Relaxed structures: Zn0.375Cd0.625Se/Hg0.4375Zn0.25Cd0.1875Mg0.125Se on InP(001)

Each layer is strained to the substrate's lattice, and an alloy is one quasirandom cell.

Bulk Hg0.4375Zn0.25Cd0.1875Mg0.125Se, strained in its (001) plane (3 Cd, 7 Hg, 2 Mg, 16 Se and 4 Zn atoms), relaxed in r2SCAN+rVV10:
32
Lattice="8.3226 0 0 0 8.3226 0 0 0 12.2907" pbc="T T T"
Mg 0.001 4.163 0.739
Zn 4.155 4.182 0.746
Hg 0.031 8.269 0.742
Zn 4.183 8.297 0.746
Se 6.174 4.149 2.111
Se 6.133 -0.001 2.207
Se 2.14 4.125 2.16
Se 2.239 0.045 2.253
Mg 2.145 2.128 3.785
Hg 6.187 2.112 3.82
Cd 2.144 6.215 3.765
Hg 6.18 6.197 3.78
Se 0.058 2.087 5.297
Se 0.011 6.238 5.302
Se 4.109 2.235 5.463
Se 4.149 6.114 5.468
Hg 4.178 0.012 6.901
Hg 8.272 8.318 6.938
Zn 4.187 4.185 6.959
Hg 8.293 4.169 6.971
Se 2.218 4.167 8.394
Se 2.077 0.002 8.511
Se 6.108 4.292 8.487
Se 6.213 8.201 8.607
Cd 2.159 2.117 10.03
Hg 6.169 2.119 10.021
Cd 2.131 6.214 10.05
Zn 6.166 6.217 10.057
Se 8.207 6.145 11.427
Se 0.021 2.134 11.532
Se 4.252 6.239 11.637
Se 4.149 2.078 11.746

A superlattice of the two layers (19 Cd, 10 Hg, 4 Mg, 48 Se and 15 Zn atoms), relaxed in r2SCAN:
96
Lattice="8.3226 0 0 0 8.3226 0 0 0 36.4706" pbc="T T T"
Zn 0.025 0.083 0.734
Cd 4.157 0.079 0.826
Cd 0.025 4.095 0.756
Cd 4.155 4.079 0.852
Se 6.39 0.147 2.234
Se 1.949 0.14 2.276
Se 2.063 4.043 2.433
Se 6.278 4.042 2.391
Cd 6.304 6.305 3.743
Zn 2.046 2.043 3.841
Zn 6.31 2.046 3.808
Cd 2.039 6.302 3.781
Se 4.184 1.954 5.12
Se 0.007 2.077 5.264
Se 4.182 6.353 5.29
Se 8.321 6.241 5.424
Zn 0.018 0.032 6.681
Zn 4.186 0.034 6.672
Zn 0.006 4.127 6.689
Cd 4.17 4.108 6.677
Se 2.095 0.015 8.01
Se 6.262 0.016 8.015
Se 1.967 4.159 8.145
Se 6.369 4.16 8.148
Cd 2.013 2.036 9.693
Cd 6.31 2.038 9.692
Cd 2.018 6.3 9.7
Cd 6.307 6.299 9.7
Se 4.163 2.07 11.188
Se 4.163 6.251 11.235
Se 8.32 1.96 11.385
Se 0 6.373 11.428
Cd 4.164 0.026 12.831
Cd 4.169 4.135 12.793
Zn 8.309 0.033 12.897
Cd 8.314 4.145 12.869
Se 1.992 0.099 14.336
Se 6.32 0.088 14.358
Se 2.113 4.06 14.425
Se 6.207 4.067 14.448
Zn 2.099 2.053 15.829
Zn 6.223 2.052 15.843
Cd 2.098 6.27 15.856
Cd 6.213 6.267 15.907
Se 0.007 2.133 17.144
Se 4.15 2.037 17.263
Se 0.014 6.199 17.428
Se 4.134 6.251 17.524
Zn 4.13 4.072 18.724
Zn 4.135 0.059 18.776
Mg 0.032 4.08 18.791
Hg 0.044 0.107 18.861
Se 6.162 4.083 20.098
Se 6.098 0.042 20.236
Se 2.156 4.03 20.212
Se 2.249 0.086 20.347
Cd 2.135 6.176 21.747
Hg 6.168 6.175 21.72
Mg 2.146 2.112 21.906
Hg 6.176 2.118 21.891
Se 8.311 6.227 23.288
Se 0.042 2.078 23.37
Se 4.114 2.213 23.544
Se 4.151 6.095 23.459
Hg 4.161 8.277 24.942
Zn 4.182 4.19 24.986
Hg 8.283 4.191 25.006
Hg 8.257 8.274 24.973
Se 2.212 4.172 26.424
Se 6.097 4.3 26.521
Se 2.063 0.005 26.56
Se 6.2 8.2 26.655
Cd 2.158 2.13 28.08
Hg 6.157 2.128 28.059
Cd 2.142 6.208 28.088
Zn 6.157 6.214 28.1
Se 8.205 6.126 29.445
Se 0.01 2.181 29.578
Se 4.252 6.224 29.688
Se 4.148 2.095 29.813
Hg 0.013 8.273 30.994
Zn 4.166 4.191 31.135
Mg 8.309 4.2 31.103
Zn 4.182 8.29 31.072
Se 2.2 0 32.526
Se 2.116 4.163 32.529
Se 6.192 4.2 32.522
Se 6.153 8.29 32.512
Mg 2.096 2.075 34.015
Hg 6.246 2.074 34.118
Cd 2.098 6.252 34.158
Hg 6.248 6.257 34.217
Se 0.099 1.982 35.641
Se 4.07 2.095 35.615
Se 4.141 6.229 35.817
Se 0.038 6.352 35.834
